Relaxed structures from a DFT study of a neutral Sn atom on Si's site in H-covered Si(001)-2×1, strained by −3.0% in its plane

They can include metastable forms, forms that only their symmetry keeps from distorting, and reference structures, such as a clean host or a free molecule. Many lattices were held, and may come from another functional. Learned potentials proposed many of the starting structures, and made any amorphous part.

A slab (48 H, 223 Si and 1 Sn atoms), relaxed in r2SCAN+rVV10 with the first 64 atoms held:
272
Lattice="14.9135 0 0 0 14.9135 0 0 0 32.5" pbc="T T F"
H 1.111 1.864 6
H 2.618 1.864 6
H 4.839 1.864 6
H 6.346 1.864 6
H 8.568 1.864 6
H 10.074 1.864 6
H 12.296 1.864 6
H 13.803 1.864 6
H 1.111 5.593 6
H 2.618 5.593 6
H 4.839 5.593 6
H 6.346 5.593 6
H 8.568 5.593 6
H 10.074 5.593 6
H 12.296 5.593 6
H 13.803 5.593 6
H 1.111 9.321 6
H 2.618 9.321 6
H 4.839 9.321 6
H 6.346 9.321 6
H 8.568 9.321 6
H 10.074 9.321 6
H 12.296 9.321 6
H 13.803 9.321 6
H 1.111 13.049 6
H 2.618 13.049 6
H 4.839 13.049 6
H 6.346 13.049 6
H 8.568 13.049 6
H 10.074 13.049 6
H 12.296 13.049 6
H 13.803 13.049 6
Si 0 1.864 6.993
Si 3.728 1.864 6.993
Si 7.457 1.864 6.993
Si 11.185 1.864 6.993
Si 0 5.593 6.993
Si 3.728 5.593 6.993
Si 7.457 5.593 6.993
Si 11.185 5.593 6.993
Si 0 9.321 6.993
Si 3.728 9.321 6.993
Si 7.457 9.321 6.993
Si 11.185 9.321 6.993
Si 0 13.049 6.993
Si 3.728 13.049 6.993
Si 7.457 13.049 6.993
Si 11.185 13.049 6.993
Si 0 0 8.38
Si 3.728 0 8.38
Si 7.457 0 8.38
Si 11.185 0 8.38
Si 0 3.728 8.38
Si 3.728 3.728 8.38
Si 7.457 3.728 8.38
Si 11.185 3.728 8.38
Si 0 7.457 8.38
Si 3.728 7.457 8.38
Si 7.457 7.457 8.38
Si 11.185 7.457 8.38
Si 0 11.185 8.38
Si 3.728 11.185 8.38
Si 7.457 11.185 8.38
Si 11.185 11.185 8.38
Si 1.865 0 9.763
Si 5.592 0 9.769
Si 9.322 0 9.762
Si 13.048 0 9.769
Si 1.865 3.728 9.763
Si 5.592 3.729 9.769
Si 9.321 3.729 9.762
Si 13.049 3.729 9.769
Si 1.865 7.457 9.762
Si 5.592 7.457 9.769
Si 9.322 7.457 9.762
Si 13.048 7.457 9.768
Si 1.864 11.185 9.763
Si 5.592 11.185 9.769
Si 9.321 11.185 9.762
Si 13.049 11.185 9.769
Si 1.864 1.864 11.147
Si 9.321 1.865 11.146
Si 1.865 5.593 11.146
Si 9.321 5.593 11.146
Si 1.864 9.321 11.146
Si 9.321 9.321 11.146
Si 1.865 13.049 11.147
Si 9.321 13.049 11.146
Si 5.592 1.865 11.158
Si 13.048 1.865 11.158
Si 5.592 5.593 11.158
Si 13.048 5.593 11.158
Si 5.592 9.321 11.158
Si 13.048 9.321 11.158
Si 5.592 13.049 11.158
Si 13.048 13.049 11.158
Si 0.005 1.865 12.538
Si 3.722 1.864 12.54
Si 7.463 1.865 12.538
Si 11.178 1.865 12.54
Si 0.006 5.593 12.538
Si 3.722 5.593 12.539
Si 7.464 5.593 12.538
Si 11.178 5.593 12.54
Si 0.005 9.32 12.538
Si 3.721 9.32 12.54
Si 7.463 9.32 12.539
Si 11.177 9.321 12.54
Si 0.006 13.048 12.538
Si 3.722 13.049 12.54
Si 7.463 13.049 12.538
Si 11.178 13.05 12.54
Si 0.008 0 13.924
Si 3.72 0 13.927
Si 7.468 0 13.925
Si 11.173 0.001 13.927
Si 0.009 3.73 13.926
Si 3.715 3.729 13.926
Si 7.467 3.729 13.926
Si 11.172 3.729 13.927
Si 0.009 7.456 13.926
Si 3.718 7.456 13.927
Si 7.468 7.457 13.927
Si 11.172 7.457 13.928
Si 0.009 11.183 13.926
Si 3.715 11.184 13.926
Si 7.467 11.184 13.926
Si 11.171 11.185 13.927
Si 1.863 0 15.329
Si 5.596 0 15.294
Si 9.32 0.001 15.335
Si 13.048 0 15.292
Si 1.862 3.73 15.335
Si 5.591 3.729 15.291
Si 9.319 3.73 15.337
Si 13.047 3.731 15.292
Si 1.863 7.457 15.334
Si 5.593 7.457 15.293
Si 9.319 7.457 15.338
Si 13.047 7.457 15.293
Si 1.862 11.183 15.335
Si 5.591 11.184 15.292
Si 9.319 11.184 15.338
Si 13.047 11.183 15.292
Si 1.863 1.863 16.725
Si 5.596 1.866 16.671
Si 9.321 1.865 16.731
Si 13.05 1.866 16.67
Si 1.864 5.594 16.732
Si 5.593 5.592 16.672
Si 9.32 5.593 16.735
Si 13.047 5.594 16.674
Si 1.864 9.319 16.732
Si 5.593 9.321 16.672
Si 9.321 9.32 16.735
Si 13.047 9.32 16.673
Si 5.596 13.047 16.672
Si 9.321 13.05 16.731
Si 13.049 13.048 16.669
Si 1.863 13.051 16.725
Si 3.758 1.862 18.081
Si 7.429 1.869 18.092
Si 11.217 1.866 18.087
Si 14.884 1.863 18.085
Si 3.76 5.594 18.089
Si 7.425 5.593 18.092
Si 11.214 5.596 18.095
Si 14.882 5.594 18.089
Si 3.76 9.319 18.089
Si 7.425 9.321 18.093
Si 11.215 9.318 18.094
Si 14.882 9.321 18.088
Si 7.429 13.046 18.092
Si 11.216 13.048 18.087
Si 3.757 13.052 18.082
Si 14.884 13.051 18.084
Si 3.775 0 19.471
Si 7.414 0 19.474
Si 11.238 0 19.47
Si 14.872 0 19.474
Si 3.772 3.724 19.468
Si 7.419 3.732 19.484
Si 11.23 3.729 19.478
Si 14.872 3.726 19.471
Si 3.777 7.457 19.481
Si 7.411 7.457 19.482
Si 11.227 7.457 19.49
Si 14.867 7.457 19.478
Si 3.772 11.189 19.468
Si 7.419 11.183 19.484
Si 11.231 11.185 19.478
Si 14.872 11.188 19.471
Si 1.868 0 20.774
Si 9.329 0 20.766
Si 1.867 3.728 20.773
Si 9.328 3.739 20.79
Si 1.864 7.457 20.776
Si 9.314 7.457 20.792
Si 1.866 11.187 20.773
Si 9.328 11.175 20.79
Si 5.592 0.001 20.944
Si 13.054 0 20.948
Si 5.588 3.722 20.941
Si 13.055 3.723 20.942
Si 5.588 11.192 20.941
Si 13.055 11.191 20.942
Si 5.596 7.457 20.958
Si 13.051 7.457 20.956
Si 1.868 1.865 22.13
Si 9.328 1.86 22.127
Si 1.863 5.592 22.13
Si 1.863 9.323 22.13
Si 1.868 13.05 22.131
Si 9.328 13.054 22.126
Si 9.319 5.601 22.162
Si 9.319 9.313 22.162
Si 5.593 1.861 22.365
Si 13.055 1.863 22.366
Si 5.581 5.58 22.362
Si 13.055 5.581 22.362
Si 5.581 9.334 22.362
Si 13.055 9.333 22.362
Si 5.594 13.054 22.364
Si 13.054 13.05 22.366
Si 7.555 1.838 23.631
Si 0.098 1.865 23.641
Si 3.638 1.864 23.642
Si 11.097 1.862 23.639
Si 7.525 5.515 23.642
Si 0.095 5.591 23.642
Si 3.631 5.591 23.642
Si 0.094 9.326 23.642
Si 3.631 9.324 23.643
Si 7.525 9.399 23.642
Si 0.098 13.051 23.642
Si 3.638 13.051 23.642
Si 7.556 13.076 23.631
Si 11.096 13.052 23.639
Si 11.111 5.587 23.653
Si 11.111 9.326 23.653
Si 0.672 0.002 24.906
Si 3.063 0.001 24.907
Si 8.134 0 24.907
Si 10.524 0 24.906
Si 0.67 3.728 24.907
Si 3.062 3.727 24.907
Si 8.126 3.678 24.903
Si 10.518 3.72 24.908
Si 0.666 7.458 24.903
Si 3.059 7.457 24.905
Si 0.67 11.189 24.907
Si 3.062 11.188 24.907
Si 8.125 11.236 24.903
Si 10.518 11.194 24.908
Si 10.717 7.457 24.966
Sn 8.112 7.457 25.171
H 0.09 0.002 26.28
H 3.644 0.001 26.281
H 7.545 0 26.277
H 11.107 0 26.279
H 0.089 3.726 26.281
H 3.644 3.728 26.28
H 7.542 3.684 26.276
H 11.095 3.708 26.284
H 0.088 7.458 26.278
H 3.639 7.457 26.279
H 11.448 7.457 26.266
H 0.089 11.189 26.281
H 3.644 11.187 26.281
H 7.542 11.231 26.276
H 11.094 11.206 26.284
H 7.433 7.457 26.744

A slab (48 H, 223 Si and 1 Sn atoms), relaxed in r2SCAN+rVV10 with the first 64 atoms held:
272
Lattice="14.9135 0 0 0 14.9135 0 0 0 32.5" pbc="T T F"
H 1.111 1.864 6
H 2.618 1.864 6
H 4.839 1.864 6
H 6.346 1.864 6
H 8.568 1.864 6
H 10.074 1.864 6
H 12.296 1.864 6
H 13.803 1.864 6
H 1.111 5.593 6
H 2.618 5.593 6
H 4.839 5.593 6
H 6.346 5.593 6
H 8.568 5.593 6
H 10.074 5.593 6
H 12.296 5.593 6
H 13.803 5.593 6
H 1.111 9.321 6
H 2.618 9.321 6
H 4.839 9.321 6
H 6.346 9.321 6
H 8.568 9.321 6
H 10.074 9.321 6
H 12.296 9.321 6
H 13.803 9.321 6
H 1.111 13.049 6
H 2.618 13.049 6
H 4.839 13.049 6
H 6.346 13.049 6
H 8.568 13.049 6
H 10.074 13.049 6
H 12.296 13.049 6
H 13.803 13.049 6
Si 0 1.864 6.993
Si 3.728 1.864 6.993
Si 7.457 1.864 6.993
Si 11.185 1.864 6.993
Si 0 5.593 6.993
Si 3.728 5.593 6.993
Si 7.457 5.593 6.993
Si 11.185 5.593 6.993
Si 0 9.321 6.993
Si 3.728 9.321 6.993
Si 7.457 9.321 6.993
Si 11.185 9.321 6.993
Si 0 13.049 6.993
Si 3.728 13.049 6.993
Si 7.457 13.049 6.993
Si 11.185 13.049 6.993
Si 0 0 8.38
Si 3.728 0 8.38
Si 7.457 0 8.38
Si 11.185 0 8.38
Si 0 3.728 8.38
Si 3.728 3.728 8.38
Si 7.457 3.728 8.38
Si 11.185 3.728 8.38
Si 0 7.457 8.38
Si 3.728 7.457 8.38
Si 7.457 7.457 8.38
Si 11.185 7.457 8.38
Si 0 11.185 8.38
Si 3.728 11.185 8.38
Si 7.457 11.185 8.38
Si 11.185 11.185 8.38
Si 1.865 0 9.762
Si 5.592 0 9.769
Si 9.321 0 9.762
Si 13.048 0 9.769
Si 1.865 3.728 9.762
Si 5.593 3.728 9.769
Si 9.321 3.728 9.762
Si 13.049 3.728 9.769
Si 1.865 7.457 9.762
Si 5.592 7.457 9.768
Si 9.321 7.457 9.762
Si 13.048 7.457 9.769
Si 1.865 11.185 9.762
Si 5.592 11.185 9.769
Si 9.321 11.185 9.762
Si 13.049 11.185 9.769
Si 1.865 1.864 11.146
Si 9.321 1.864 11.146
Si 1.865 5.593 11.146
Si 9.321 5.592 11.146
Si 1.864 9.321 11.146
Si 9.32 9.321 11.146
Si 1.865 13.05 11.146
Si 9.319 13.049 11.145
Si 5.592 1.864 11.158
Si 13.048 1.864 11.159
Si 5.592 5.593 11.158
Si 13.048 5.593 11.158
Si 5.592 9.32 11.158
Si 13.048 9.321 11.159
Si 5.591 13.049 11.158
Si 13.046 13.05 11.157
Si 0.007 1.864 12.538
Si 3.722 1.864 12.54
Si 7.463 1.863 12.539
Si 11.177 1.864 12.54
Si 0.006 5.593 12.536
Si 3.722 5.593 12.539
Si 7.463 5.593 12.538
Si 11.177 5.593 12.54
Si 0.006 9.32 12.538
Si 3.722 9.321 12.54
Si 7.462 9.319 12.539
Si 11.176 9.321 12.54
Si 0.005 13.05 12.535
Si 3.722 13.049 12.541
Si 7.462 13.049 12.538
Si 11.175 13.05 12.539
Si 3.719 0.001 13.928
Si 7.466 -0.001 13.926
Si 11.169 0 13.927
Si 0.009 3.73 13.924
Si 3.716 3.729 13.926
Si 7.466 3.728 13.926
Si 11.17 3.729 13.927
Si 0.009 7.456 13.925
Si 3.717 7.457 13.927
Si 7.466 7.456 13.927
Si 11.17 7.457 13.928
Si 0.008 11.187 13.923
Si 3.716 11.185 13.927
Si 7.464 11.184 13.925
Si 11.167 11.186 13.926
Si 0.009 14.912 13.924
Si 5.593 0 15.296
Si 9.316 0.001 15.338
Si 1.861 3.73 15.334
Si 5.591 3.729 15.292
Si 9.317 3.729 15.337
Si 13.047 3.73 15.29
Si 1.863 7.456 15.334
Si 5.591 7.456 15.294
Si 9.317 7.456 15.338
Si 13.046 7.456 15.29
Si 1.861 11.188 15.332
Si 5.591 11.184 15.294
Si 9.314 11.185 15.337
Si 13.045 11.186 15.287
Si 1.863 14.912 15.332
Si 13.047 14.912 15.288
Si 1.858 1.863 16.725
Si 5.592 1.866 16.673
Si 9.316 1.866 16.734
Si 13.045 1.863 16.664
Si 1.863 5.593 16.732
Si 5.591 5.592 16.674
Si 9.318 5.592 16.736
Si 13.045 5.593 16.671
Si 1.857 9.324 16.725
Si 5.591 9.319 16.674
Si 9.315 9.321 16.734
Si 13.044 9.322 16.665
Si 5.595 13.048 16.675
Si 9.318 13.049 16.733
Si 13.05 13.049 16.668
Si 1.873 13.05 16.732
Si 3.751 1.86 18.08
Si 7.423 1.87 18.097
Si 11.215 1.865 18.084
Si 14.876 1.864 18.082
Si 3.758 5.593 18.092
Si 7.422 5.592 18.095
Si 11.213 5.592 18.093
Si 14.879 5.594 18.087
Si 3.75 9.326 18.082
Si 7.422 9.317 18.096
Si 11.214 9.319 18.085
Si 14.876 9.322 18.082
Si 3.767 13.05 18.097
Si 7.426 13.049 18.097
Si 11.216 13.049 18.083
Si 14.888 13.049 18.08
Si 3.782 0.005 19.482
Si 7.414 0.004 19.482
Si 11.235 0 19.469
Si 3.759 3.719 19.469
Si 7.407 3.733 19.491
Si 11.223 3.725 19.477
Si 14.854 3.726 19.47
Si 3.76 7.466 19.469
Si 7.408 7.453 19.489
Si 11.223 7.459 19.478
Si 14.855 7.46 19.471
Si 3.782 11.181 19.482
Si 7.414 11.182 19.483
Si 11.234 11.185 19.469
Si 14.876 11.187 19.467
Si 14.876 14.912 19.468
Si 1.869 0.002 20.774
Si 9.329 0.006 20.773
Si 1.847 3.725 20.769
Si 9.32 3.734 20.79
Si 1.849 7.463 20.77
Si 9.32 7.452 20.79
Si 1.868 11.186 20.774
Si 9.329 11.18 20.774
Si 5.572 3.713 20.944
Si 5.573 7.475 20.944
Si 13.058 11.191 20.935
Si 13.058 14.907 20.935
Si 5.599 0.012 20.963
Si 13.04 3.731 20.951
Si 13.041 7.454 20.952
Si 5.6 11.177 20.964
Si 1.869 1.865 22.132
Si 9.337 1.866 22.14
Si 1.789 5.594 22.116
Si 1.87 9.323 22.132
Si 9.336 9.32 22.14
Si 1.871 13.051 22.131
Si 9.331 13.05 22.121
Si 9.333 5.593 22.15
Si 13.063 1.854 22.35
Si 5.446 5.594 22.313
Si 5.606 1.874 22.398
Si 13.02 5.593 22.379
Si 5.605 9.315 22.397
Si 13.063 9.332 22.351
Si 13.06 13.048 22.358
Si 5.595 13.051 22.368
Si 0.095 1.859 23.637
Si 11.122 1.851 23.635
Si 3.54 5.594 23.618
Si 0.096 9.328 23.637
Si 11.121 9.335 23.634
Si 7.56 13.049 23.626
Si 0.099 13.051 23.64
Si 3.639 13.051 23.645
Si 11.103 13.05 23.629
Si 7.581 1.836 23.662
Si 3.634 1.87 23.652
Si 0.05 5.594 23.652
Si 11.08 5.593 23.672
Si 3.634 9.318 23.653
Si 7.58 9.35 23.662
Sn 7.433 5.593 23.875
Si 0.669 0 24.907
Si 3.061 0.001 24.91
Si 0.639 3.725 24.906
Si 3.03 3.732 24.905
Si 10.599 3.695 24.939
Si 0.64 7.462 24.907
Si 3.031 7.455 24.905
Si 10.599 7.491 24.938
Si 0.67 11.188 24.906
Si 3.062 11.188 24.909
Si 8.142 11.216 24.9
Si 10.533 11.194 24.9
Si 8.142 14.883 24.9
Si 10.534 14.906 24.901
Si 8.227 3.535 25.103
Si 8.227 7.651 25.102
H 0.085 -0.001 26.28
H 3.64 -0.001 26.284
H 0.056 3.712 26.279
H 11.261 3.688 26.276
H 3.621 3.767 26.274
H 3.622 7.42 26.274
H 0.056 7.474 26.28
H 11.261 7.499 26.276
H 0.087 11.188 26.279
H 3.64 11.19 26.284
H 7.56 11.211 26.273
H 11.117 11.2 26.272
H 7.56 14.888 26.274
H 11.118 14.899 26.273
H 7.724 3.373 26.496
H 7.724 7.814 26.495

A slab (48 H, 223 Si and 1 Sn atoms), relaxed in r2SCAN+rVV10 with the first 64 atoms held:
272
Lattice="14.9135 0 0 0 14.9135 0 0 0 32.5" pbc="T T F"
H 1.111 1.864 6
H 2.618 1.864 6
H 4.839 1.864 6
H 6.346 1.864 6
H 8.568 1.864 6
H 10.074 1.864 6
H 12.296 1.864 6
H 13.803 1.864 6
H 1.111 5.593 6
H 2.618 5.593 6
H 4.839 5.593 6
H 6.346 5.593 6
H 8.568 5.593 6
H 10.074 5.593 6
H 12.296 5.593 6
H 13.803 5.593 6
H 1.111 9.321 6
H 2.618 9.321 6
H 4.839 9.321 6
H 6.346 9.321 6
H 8.568 9.321 6
H 10.074 9.321 6
H 12.296 9.321 6
H 13.803 9.321 6
H 1.111 13.049 6
H 2.618 13.049 6
H 4.839 13.049 6
H 6.346 13.049 6
H 8.568 13.049 6
H 10.074 13.049 6
H 12.296 13.049 6
H 13.803 13.049 6
Si 0 1.864 6.993
Si 3.728 1.864 6.993
Si 7.457 1.864 6.993
Si 11.185 1.864 6.993
Si 0 5.593 6.993
Si 3.728 5.593 6.993
Si 7.457 5.593 6.993
Si 11.185 5.593 6.993
Si 0 9.321 6.993
Si 3.728 9.321 6.993
Si 7.457 9.321 6.993
Si 11.185 9.321 6.993
Si 0 13.049 6.993
Si 3.728 13.049 6.993
Si 7.457 13.049 6.993
Si 11.185 13.049 6.993
Si 0 0 8.38
Si 3.728 0 8.38
Si 7.457 0 8.38
Si 11.185 0 8.38
Si 0 3.728 8.38
Si 3.728 3.728 8.38
Si 7.457 3.728 8.38
Si 11.185 3.728 8.38
Si 0 7.457 8.38
Si 3.728 7.457 8.38
Si 7.457 7.457 8.38
Si 11.185 7.457 8.38
Si 0 11.185 8.38
Si 3.728 11.185 8.38
Si 7.457 11.185 8.38
Si 11.185 11.185 8.38
Si 1.865 0 9.763
Si 5.592 0.001 9.768
Si 9.322 0 9.763
Si 13.048 0.002 9.767
Si 1.864 3.729 9.763
Si 5.592 3.729 9.769
Si 9.321 3.728 9.763
Si 13.049 3.728 9.769
Si 1.865 7.458 9.763
Si 5.592 7.456 9.769
Si 9.322 7.457 9.763
Si 13.048 7.456 9.768
Si 1.864 11.186 9.763
Si 5.592 11.185 9.769
Si 9.321 11.185 9.763
Si 13.049 11.183 9.768
Si 1.864 1.865 11.147
Si 9.321 1.864 11.147
Si 1.864 5.594 11.147
Si 9.321 5.593 11.147
Si 1.864 9.321 11.147
Si 9.321 9.321 11.147
Si 1.864 13.05 11.147
Si 9.321 13.05 11.147
Si 5.591 1.865 11.158
Si 13.048 1.865 11.159
Si 5.591 5.593 11.158
Si 13.048 5.592 11.157
Si 5.591 9.32 11.158
Si 13.048 9.319 11.159
Si 5.591 13.05 11.156
Si 13.048 13.049 11.152
Si 0.005 1.864 12.539
Si 3.721 1.865 12.54
Si 7.461 1.864 12.539
Si 11.177 1.865 12.541
Si 0.005 5.593 12.538
Si 3.721 5.594 12.54
Si 7.462 5.593 12.538
Si 11.178 5.594 12.54
Si 0.006 9.32 12.54
Si 3.721 9.321 12.54
Si 7.462 9.32 12.538
Si 11.178 9.32 12.541
Si 0.002 13.049 12.534
Si 7.461 13.05 12.537
Si 3.722 13.051 12.539
Si 11.181 13.051 12.535
Si 3.717 0.001 13.927
Si 7.464 0 13.926
Si 11.176 -0.001 13.925
Si 0.006 3.73 13.927
Si 3.712 3.73 13.927
Si 7.463 3.728 13.926
Si 11.169 3.73 13.928
Si 0.008 7.456 13.928
Si 3.716 7.458 13.929
Si 7.465 7.456 13.927
Si 11.172 7.456 13.929
Si 0.005 11.187 13.923
Si 3.716 11.186 13.925
Si 7.463 11.185 13.924
Si 11.175 11.188 13.922
Si 0.006 14.911 13.923
Si 5.591 0.001 15.296
Si 13.048 0.003 15.296
Si 1.859 3.731 15.336
Si 5.588 3.729 15.293
Si 9.316 3.73 15.337
Si 13.045 3.73 15.294
Si 1.862 7.457 15.337
Si 5.59 7.458 15.294
Si 9.317 7.456 15.336
Si 13.047 7.456 15.296
Si 1.858 11.192 15.327
Si 5.59 11.185 15.294
Si 9.32 11.191 15.326
Si 13.046 11.183 15.294
Si 1.859 14.909 15.328
Si 9.321 14.908 15.328
Si 1.853 1.858 16.72
Si 5.588 1.867 16.674
Si 9.325 1.857 16.72
Si 13.046 1.869 16.677
Si 1.862 5.593 16.736
Si 5.588 5.593 16.673
Si 9.313 5.593 16.736
Si 13.045 5.592 16.677
Si 1.853 9.331 16.72
Si 5.589 9.321 16.674
Si 9.325 9.329 16.719
Si 13.045 9.319 16.677
Si 5.589 13.049 16.676
Si 9.311 13.049 16.73
Si 13.046 13.049 16.67
Si 1.867 13.05 16.731
Si 3.741 1.855 18.076
Si 7.435 1.856 18.077
Si 11.209 1.868 18.092
Si 14.882 1.87 18.091
Si 3.758 5.593 18.095
Si 7.417 5.592 18.096
Si 11.209 5.593 18.093
Si 14.88 5.593 18.093
Si 3.742 9.332 18.077
Si 7.436 9.332 18.077
Si 11.208 9.318 18.092
Si 14.881 9.319 18.091
Si 3.759 13.05 18.099
Si 7.419 13.049 18.098
Si 11.207 13.05 18.081
Si 14.883 13.049 18.082
Si 3.773 0.004 19.485
Si 7.403 0.004 19.483
Si 14.868 -0.001 19.469
Si 3.748 3.712 19.463
Si 7.427 3.712 19.465
Si 11.22 3.732 19.485
Si 14.871 3.732 19.486
Si 3.749 7.474 19.464
Si 7.427 7.474 19.463
Si 11.219 7.454 19.485
Si 14.87 7.454 19.483
Si 3.776 11.182 19.485
Si 7.405 11.183 19.485
Si 11.222 11.188 19.47
Si 14.87 11.188 19.471
Si 11.221 14.912 19.47
Si 1.859 0.003 20.778
Si 9.315 0.003 20.778
Si 1.861 3.739 20.801
Si 9.316 3.739 20.8
Si 1.86 7.448 20.799
Si 9.315 7.448 20.8
Si 1.862 11.184 20.777
Si 9.318 11.185 20.778
Si 5.586 3.61 20.879
Si 13.045 3.728 20.948
Si 13.045 7.458 20.948
Si 5.589 7.575 20.88
Si 13.046 11.196 20.932
Si 13.045 14.903 20.931
Si 5.591 11.193 20.971
Si 5.589 14.907 20.97
Si 1.854 1.865 22.14
Si 9.32 1.865 22.141
Si 1.855 9.322 22.139
Si 9.321 9.322 22.14
Si 1.861 13.05 22.131
Si 9.316 13.051 22.131
Si 1.837 5.594 22.181
Si 9.341 5.593 22.183
Si 13.045 1.848 22.343
Si 13.045 9.338 22.343
Si 5.587 1.846 22.399
Si 13.045 5.592 22.364
Si 5.589 9.341 22.398
Si 13.046 13.05 22.36
Si 5.589 13.05 22.379
Sn 5.588 5.592 22.452
Si 0.069 1.849 23.634
Si 11.107 1.851 23.631
Si 0.069 9.337 23.632
Si 11.108 9.337 23.631
Si 0.087 13.05 23.638
Si 3.628 13.05 23.646
Si 7.55 13.05 23.649
Si 11.091 13.05 23.636
Si 3.612 1.879 23.665
Si 7.563 1.878 23.667
Si 0.052 5.593 23.669
Si 11.126 5.594 23.669
Si 3.613 9.308 23.663
Si 7.564 9.309 23.665
Si 3.482 5.594 23.822
Si 7.695 5.592 23.823
Si 8.133 -0.001 24.912
Si 0.57 3.704 24.931
Si 10.608 3.705 24.93
Si 0.57 7.483 24.929
Si 10.607 7.484 24.93
Si 0.655 11.19 24.906
Si 3.047 11.188 24.909
Si 8.132 11.188 24.911
Si 10.523 11.19 24.905
Si 0.655 14.909 24.909
Si 3.047 14.912 24.91
Si 10.524 14.91 24.906
Si 2.953 3.68 24.998
Si 8.225 3.679 24.999
Si 2.954 7.508 24.997
Si 8.224 7.507 24.997
H 11.244 3.683 26.279
H 14.85 3.684 26.281
H 11.243 7.506 26.28
H 14.85 7.504 26.28
H 0.069 11.19 26.278
H 3.624 11.19 26.285
H 7.559 11.189 26.288
H 11.113 11.191 26.276
H 0.067 14.907 26.28
H 3.625 14.908 26.285
H 7.558 14.908 26.289
H 11.115 14.908 26.276
H 3.52 3.639 26.377
H 7.661 3.637 26.379
H 3.52 7.551 26.376
H 7.66 7.551 26.377
